Relaxed structures from a DFT study of the reaction Zn* + B(CH3)3(g) → [1 B in Zn's place, with 1 CH3 adsorbed]* + Zn(CH3)2(g) at a top Zn atom (originally bonded to 3 O) on bare wurtzite ZnO(10-10)

They can include metastable forms and reference structures, such as a clean host or a free molecule. Learned potentials proposed many of the starting structures, and made any amorphous part.

A slab (BCH3O64Zn63), relaxed in r2SCAN+rVV10 with the first 64 atoms held:
132
Lattice="12.232 0 0 -5.4269 10.9622 0 0 0 30" pbc="T T F"
O 2.527 0.332 6
O 8.643 0.332 6
O 4.228 3.072 6
O 10.344 3.072 6
O -0.187 5.813 6
O 5.929 5.813 6
O 1.514 8.554 6
O 7.63 8.554 6
Zn 0.992 1.289 6.344
Zn 7.108 1.289 6.344
Zn 2.693 4.03 6.344
Zn 8.809 4.03 6.344
Zn -1.722 6.77 6.344
Zn 4.394 6.77 6.344
Zn -0.02 9.511 6.344
Zn 6.096 9.511 6.344
Zn 3.892 1.382 6.815
Zn 10.008 1.382 6.815
Zn -0.522 4.123 6.815
Zn 5.593 4.123 6.815
Zn 1.179 6.863 6.815
Zn 7.295 6.863 6.815
Zn -3.236 9.604 6.815
Zn 2.88 9.604 6.815
O 5.562 0.35 6.964
O 11.678 0.35 6.964
O 1.147 3.091 6.964
O 7.263 3.091 6.964
O 2.848 5.832 6.964
O 8.964 5.832 6.964
O -1.566 8.572 6.964
O 4.55 8.572 6.964
O 3.349 1.715 8.765
O 9.465 1.715 8.765
O -1.066 4.455 8.765
O 5.05 4.455 8.765
O 0.635 7.196 8.765
O 6.751 7.196 8.765
O -3.779 9.936 8.765
O 2.336 9.936 8.765
Zn 6.102 0.01 8.878
Zn 12.218 0.01 8.878
Zn 1.687 2.75 8.878
Zn 7.803 2.75 8.878
Zn 3.389 5.491 8.878
Zn 9.505 5.491 8.878
Zn -1.026 8.231 8.878
Zn 5.09 8.231 8.878
Zn 3.021 0.02 9.675
Zn 9.136 0.02 9.675
Zn 4.722 2.76 9.675
Zn 10.838 2.76 9.675
Zn 0.307 5.501 9.675
Zn 6.423 5.501 9.675
Zn 2.008 8.242 9.675
Zn 8.124 8.242 9.675
O 0.285 1.722 9.758
O 6.401 1.722 9.758
O 1.986 4.463 9.758
O 8.102 4.463 9.758
O -2.428 7.203 9.758
O 3.688 7.203 9.758
O -0.727 9.944 9.758
O 5.389 9.944 9.758
O 7.59 8.565 11.532
O 8.613 0.332 11.562
O 2.474 0.365 11.573
Zn 6.929 1.376 11.642
O 4.21 3.105 11.576
O 10.318 3.077 11.568
Zn 2.527 4.134 11.645
Zn 8.625 4.108 11.631
O -0.219 5.834 11.561
O 5.898 5.838 11.577
Zn -1.891 6.868 11.616
O 1.498 8.561 11.569
Zn -0.158 9.623 11.624
Zn 5.914 9.602 11.637
Zn 0.789 1.416 11.65
Zn 4.214 6.872 11.655
Zn -3.232 9.587 12.338
Zn 3.898 1.394 12.44
Zn 1.189 6.847 12.445
Zn 10.004 1.365 12.458
O 7.258 3.068 12.524
Zn -0.556 4.144 12.466
Zn 5.616 4.148 12.536
O 8.956 5.828 12.487
Zn 7.285 6.848 12.459
O -1.572 8.588 12.491
Zn 2.917 9.581 12.456
O 5.542 0.343 12.554
O 11.684 0.326 12.567
O 1.117 3.115 12.552
O 2.842 5.823 12.566
O 4.58 8.553 12.583
O 9.428 1.738 14.349
O 7.08 7.609 14.318
O 2.289 9.938 14.337
O 3.296 1.623 14.367
O 5.115 4.428 14.417
O -1.158 4.556 14.387
Zn 9.329 5.574 14.433
O 0.552 7.193 14.363
Zn -1.084 8.252 14.411
O -3.852 9.654 14.412
Zn 1.677 2.745 14.484
Zn 7.732 2.784 14.478
Zn 3.475 5.462 14.522
Zn 6.726 10.926 14.514
Zn 0.619 10.961 14.513
B -3.963 8.236 14.609
Zn 5.19 8.228 14.563
Zn -1.262 2.706 14.938
Zn 0.493 5.363 14.941
O -2.846 7.515 14.919
Zn 2.153 8.121 14.91
Zn 4.843 2.635 14.972
Zn -2.323 10.788 14.963
Zn 3.812 10.9 14.981
O 0.271 1.696 15.233
O 8.057 4.483 15.245
O 3.718 7.218 15.203
O 6.399 1.686 15.31
O 2.033 4.438 15.29
O -0.756 9.887 15.314
O 5.346 9.956 15.363
Zn 6.485 5.268 15.854
H 5.721 7.201 17.311
C 5.651 6.114 17.378
H 4.595 5.858 17.457
H 6.168 5.792 18.284

A slab (BCH3O64Zn63), relaxed in r2SCAN+rVV10 with the first 64 atoms held:
132
Lattice="12.232 0 0 -5.4269 10.9622 0 0 0 30" pbc="T T F"
O 2.527 0.332 6
O 8.643 0.332 6
O 4.228 3.072 6
O 10.344 3.072 6
O -0.187 5.813 6
O 5.929 5.813 6
O 1.514 8.554 6
O 7.63 8.554 6
Zn 0.992 1.289 6.344
Zn 7.108 1.289 6.344
Zn 2.693 4.03 6.344
Zn 8.809 4.03 6.344
Zn -1.722 6.77 6.344
Zn 4.394 6.77 6.344
Zn -0.02 9.511 6.344
Zn 6.096 9.511 6.344
Zn 3.892 1.382 6.815
Zn 10.008 1.382 6.815
Zn -0.522 4.123 6.815
Zn 5.593 4.123 6.815
Zn 1.179 6.863 6.815
Zn 7.295 6.863 6.815
Zn -3.236 9.604 6.815
Zn 2.88 9.604 6.815
O 5.562 0.35 6.964
O 11.678 0.35 6.964
O 1.147 3.091 6.964
O 7.263 3.091 6.964
O 2.848 5.832 6.964
O 8.964 5.832 6.964
O -1.566 8.572 6.964
O 4.55 8.572 6.964
O 3.349 1.715 8.765
O 9.465 1.715 8.765
O -1.066 4.455 8.765
O 5.05 4.455 8.765
O 0.635 7.196 8.765
O 6.751 7.196 8.765
O -3.779 9.936 8.765
O 2.336 9.936 8.765
Zn 6.102 0.01 8.878
Zn 12.218 0.01 8.878
Zn 1.687 2.75 8.878
Zn 7.803 2.75 8.878
Zn 3.389 5.491 8.878
Zn 9.505 5.491 8.878
Zn -1.026 8.231 8.878
Zn 5.09 8.231 8.878
Zn 3.021 0.02 9.675
Zn 9.136 0.02 9.675
Zn 4.722 2.76 9.675
Zn 10.838 2.76 9.675
Zn 0.307 5.501 9.675
Zn 6.423 5.501 9.675
Zn 2.008 8.242 9.675
Zn 8.124 8.242 9.675
O 0.285 1.722 9.758
O 6.401 1.722 9.758
O 1.986 4.463 9.758
O 8.102 4.463 9.758
O -2.428 7.203 9.758
O 3.688 7.203 9.758
O -0.727 9.944 9.758
O 5.389 9.944 9.758
O 7.583 8.579 11.524
O 2.473 0.311 11.587
O 8.613 0.347 11.565
Zn 0.808 1.377 11.646
Zn 6.933 1.391 11.649
O 4.189 3.093 11.577
O 10.318 3.072 11.563
Zn 2.507 4.137 11.642
Zn 8.628 4.095 11.623
O -0.21 5.824 11.565
O 5.921 5.865 11.587
Zn -1.889 6.867 11.62
Zn 4.227 6.886 11.646
O 1.5 8.572 11.563
Zn -0.166 9.634 11.623
Zn 5.916 9.615 11.639
Zn 3.878 1.361 12.439
Zn -0.541 4.123 12.45
Zn 5.603 4.14 12.438
Zn 1.167 6.874 12.45
O 5.551 0.356 12.548
Zn 10.015 1.366 12.46
O 1.127 3.089 12.546
O 7.247 3.088 12.548
O 2.835 5.84 12.546
O 8.966 5.797 12.474
Zn 7.352 6.901 12.465
O -1.541 8.575 12.475
Zn -3.248 9.532 12.465
Zn 2.894 9.6 12.46
O 11.679 0.331 12.579
O 4.561 8.57 12.579
O 9.432 1.781 14.349
O 2.264 9.939 14.349
O 3.326 1.639 14.371
O -1.107 4.507 14.381
O 5.11 4.512 14.371
Zn 9.439 5.556 14.422
O 0.573 7.212 14.381
O 6.991 7.436 14.392
Zn -1.116 8.258 14.422
O -3.887 9.618 14.392
Zn 6.011 0.015 14.515
Zn 1.686 2.727 14.475
Zn 7.756 2.826 14.515
Zn 3.407 5.499 14.475
Zn 5.161 8.288 14.528
Zn 6.771 10.88 14.529
O -2.816 7.442 14.836
Zn -1.21 2.658 14.943
Zn 4.855 2.679 14.943
Zn 0.505 5.38 14.937
Zn 2.185 8.124 14.943
Zn 6.607 5.594 14.962
Zn -2.406 10.779 14.962
Zn 3.769 10.947 14.96
B -4.017 8.187 15.094
O 0.315 1.658 15.258
O 6.4 1.721 15.285
O 2.04 4.427 15.276
O 8.091 4.536 15.294
O 3.757 7.202 15.257
O -0.799 9.918 15.294
O 5.296 10 15.336
C 7.876 8.398 16.645
H 6.962 8.967 16.831
H 7.777 7.429 17.151
H -3.53 8.912 17.152

A slab (BCH3O64Zn63), relaxed in r2SCAN+rVV10 with the first 64 atoms held:
132
Lattice="12.232 0 0 -5.4269 10.9622 0 0 0 30" pbc="T T F"
O 2.527 0.332 6
O 8.643 0.332 6
O 4.228 3.072 6
O 10.344 3.072 6
O -0.187 5.813 6
O 5.929 5.813 6
O 1.514 8.554 6
O 7.63 8.554 6
Zn 0.992 1.289 6.344
Zn 7.108 1.289 6.344
Zn 2.693 4.03 6.344
Zn 8.809 4.03 6.344
Zn -1.722 6.77 6.344
Zn 4.394 6.77 6.344
Zn -0.02 9.511 6.344
Zn 6.096 9.511 6.344
Zn 3.892 1.382 6.815
Zn 10.008 1.382 6.815
Zn -0.522 4.123 6.815
Zn 5.593 4.123 6.815
Zn 1.179 6.863 6.815
Zn 7.295 6.863 6.815
Zn -3.236 9.604 6.815
Zn 2.88 9.604 6.815
O 5.562 0.35 6.964
O 11.678 0.35 6.964
O 1.147 3.091 6.964
O 7.263 3.091 6.964
O 2.848 5.832 6.964
O 8.964 5.832 6.964
O -1.566 8.572 6.964
O 4.55 8.572 6.964
O 3.349 1.715 8.765
O 9.465 1.715 8.765
O -1.066 4.455 8.765
O 5.05 4.455 8.765
O 0.635 7.196 8.765
O 6.751 7.196 8.765
O -3.779 9.936 8.765
O 2.336 9.936 8.765
Zn 6.102 0.01 8.878
Zn 12.218 0.01 8.878
Zn 1.687 2.75 8.878
Zn 7.803 2.75 8.878
Zn 3.389 5.491 8.878
Zn 9.505 5.491 8.878
Zn -1.026 8.231 8.878
Zn 5.09 8.231 8.878
Zn 3.021 0.02 9.675
Zn 9.136 0.02 9.675
Zn 4.722 2.76 9.675
Zn 10.838 2.76 9.675
Zn 0.307 5.501 9.675
Zn 6.423 5.501 9.675
Zn 2.008 8.242 9.675
Zn 8.124 8.242 9.675
O 0.285 1.722 9.758
O 6.401 1.722 9.758
O 1.986 4.463 9.758
O 8.102 4.463 9.758
O -2.428 7.203 9.758
O 3.688 7.203 9.758
O -0.727 9.944 9.758
O 5.389 9.944 9.758
O -0.21 5.824 11.547
O 7.578 8.583 11.54
O 2.469 0.338 11.58
O 8.615 0.345 11.575
Zn 0.787 1.401 11.645
O 4.195 3.089 11.569
O 10.341 3.087 11.569
Zn 2.506 4.138 11.639
Zn 8.66 4.103 11.633
O 5.895 5.856 11.581
Zn -1.863 6.851 11.62
Zn 4.197 6.894 11.645
O 1.496 8.544 11.568
Zn -0.159 9.601 11.633
Zn 5.897 9.627 11.631
Zn 6.931 1.392 11.653
Zn 3.886 1.375 12.445
Zn 5.594 4.127 12.444
Zn 7.346 6.85 12.351
Zn -3.204 9.559 12.352
O 5.545 0.341 12.545
Zn 10.003 1.396 12.472
O 1.137 3.084 12.525
O 7.257 3.1 12.545
Zn -0.508 4.159 12.522
O 2.844 5.833 12.524
O 8.968 5.823 12.517
Zn 1.15 6.829 12.522
O -1.563 8.563 12.518
Zn 2.862 9.598 12.472
O 11.671 0.331 12.572
O 4.557 8.577 12.572
O 3.282 1.675 14.357
O 9.449 1.773 14.38
O -1.088 4.494 14.371
O 5.057 4.535 14.356
O 0.593 7.201 14.371
O 7.022 7.489 14.401
O -3.92 9.567 14.401
O 2.28 9.927 14.38
Zn 6.02 0 14.519
Zn 1.639 2.821 14.477
Zn 7.773 2.826 14.518
Zn -2.722 5.515 14.471
Zn 3.302 5.499 14.476
Zn -1.048 8.213 14.472
Zn 5.102 8.32 14.504
Zn 6.717 10.919 14.505
B -3.979 8.164 14.636
Zn 4.833 2.694 14.93
Zn 6.565 5.572 14.928
O -2.86 7.469 14.922
Zn -2.405 10.826 14.929
Zn -1.178 2.691 14.964
Zn 2.168 8.081 14.964
Zn 3.779 10.942 14.99
O 0.338 1.643 15.249
O 1.902 4.513 15.235
O 3.781 7.188 15.249
O 6.38 1.733 15.251
O 8.066 4.566 15.273
O -0.837 9.927 15.274
O 5.319 9.986 15.365
Zn 0.322 5.494 15.637
H -1.734 5.777 17.185
C -0.7 6.133 17.191
H -0.731 7.226 17.239
H -0.229 5.773 18.108

A slab (BCH3O64Zn63), relaxed in r2SCAN+rVV10 with the first 64 atoms held:
132
Lattice="12.232 0 0 -5.4269 10.9622 0 0 0 30" pbc="T T F"
O 2.527 0.332 6
O 8.643 0.332 6
O 4.228 3.072 6
O 10.344 3.072 6
O -0.187 5.813 6
O 5.929 5.813 6
O 1.514 8.554 6
O 7.63 8.554 6
Zn 0.992 1.289 6.344
Zn 7.108 1.289 6.344
Zn 2.693 4.03 6.344
Zn 8.809 4.03 6.344
Zn -1.722 6.77 6.344
Zn 4.394 6.77 6.344
Zn -0.02 9.511 6.344
Zn 6.096 9.511 6.344
Zn 3.892 1.382 6.815
Zn 10.008 1.382 6.815
Zn -0.522 4.123 6.815
Zn 5.593 4.123 6.815
Zn 1.179 6.863 6.815
Zn 7.295 6.863 6.815
Zn -3.236 9.604 6.815
Zn 2.88 9.604 6.815
O 5.562 0.35 6.964
O 11.678 0.35 6.964
O 1.147 3.091 6.964
O 7.263 3.091 6.964
O 2.848 5.832 6.964
O 8.964 5.832 6.964
O -1.566 8.572 6.964
O 4.55 8.572 6.964
O 3.349 1.715 8.765
O 9.465 1.715 8.765
O -1.066 4.455 8.765
O 5.05 4.455 8.765
O 0.635 7.196 8.765
O 6.751 7.196 8.765
O -3.779 9.936 8.765
O 2.336 9.936 8.765
Zn 6.102 0.01 8.878
Zn 12.218 0.01 8.878
Zn 1.687 2.75 8.878
Zn 7.803 2.75 8.878
Zn 3.389 5.491 8.878
Zn 9.505 5.491 8.878
Zn -1.026 8.231 8.878
Zn 5.09 8.231 8.878
Zn 3.021 0.02 9.675
Zn 9.136 0.02 9.675
Zn 4.722 2.76 9.675
Zn 10.838 2.76 9.675
Zn 0.307 5.501 9.675
Zn 6.423 5.501 9.675
Zn 2.008 8.242 9.675
Zn 8.124 8.242 9.675
O 0.285 1.722 9.758
O 6.401 1.722 9.758
O 1.986 4.463 9.758
O 8.102 4.463 9.758
O -2.428 7.203 9.758
O 3.688 7.203 9.758
O -0.727 9.944 9.758
O 5.389 9.944 9.758
O 7.583 8.579 11.523
O 2.473 0.31 11.588
O 8.613 0.347 11.565
Zn 0.807 1.378 11.647
Zn 6.933 1.391 11.649
O 4.188 3.093 11.577
O 10.318 3.072 11.563
Zn 2.507 4.138 11.642
Zn 8.628 4.096 11.623
O -0.21 5.824 11.565
O 5.921 5.865 11.587
Zn -1.889 6.867 11.62
Zn 4.227 6.886 11.646
O 1.499 8.572 11.563
Zn -0.166 9.634 11.623
Zn 5.916 9.615 11.639
Zn 3.878 1.362 12.438
Zn 5.603 4.14 12.439
Zn 1.167 6.875 12.45
O 5.55 0.356 12.548
Zn 10.015 1.367 12.46
O 1.126 3.09 12.547
O 7.247 3.089 12.548
Zn -0.541 4.124 12.45
O 2.834 5.84 12.546
O 8.966 5.797 12.475
Zn 7.351 6.901 12.464
O -1.542 8.576 12.475
Zn -3.248 9.532 12.465
Zn 2.894 9.6 12.459
O 11.679 0.331 12.579
O 4.561 8.569 12.578
O 9.432 1.782 14.349
O 2.263 9.938 14.348
O 3.326 1.639 14.371
O -1.108 4.507 14.381
O 5.109 4.511 14.371
Zn 9.437 5.558 14.423
O 0.572 7.213 14.381
O 6.99 7.435 14.39
Zn -1.116 8.258 14.422
O -3.889 9.618 14.393
Zn 6.011 0.015 14.515
Zn 1.686 2.728 14.476
Zn 7.757 2.828 14.515
Zn 3.406 5.498 14.475
Zn 5.162 8.288 14.527
Zn 6.769 10.88 14.529
O -2.816 7.443 14.837
Zn -1.209 2.658 14.943
Zn 4.857 2.678 14.943
Zn 0.504 5.381 14.937
Zn 2.185 8.123 14.942
Zn 6.605 5.595 14.962
Zn -2.407 10.779 14.961
Zn 3.767 10.949 14.959
B -4.018 8.187 15.094
O 0.315 1.658 15.258
O 6.402 1.72 15.285
O 2.039 4.428 15.277
O 8.09 4.537 15.295
O 3.757 7.202 15.257
O -0.799 9.919 15.294
O 5.294 10 15.334
C 7.87 8.394 16.645
H 6.927 8.915 16.83
H -3.566 8.959 17.145
H 7.828 7.425 17.157
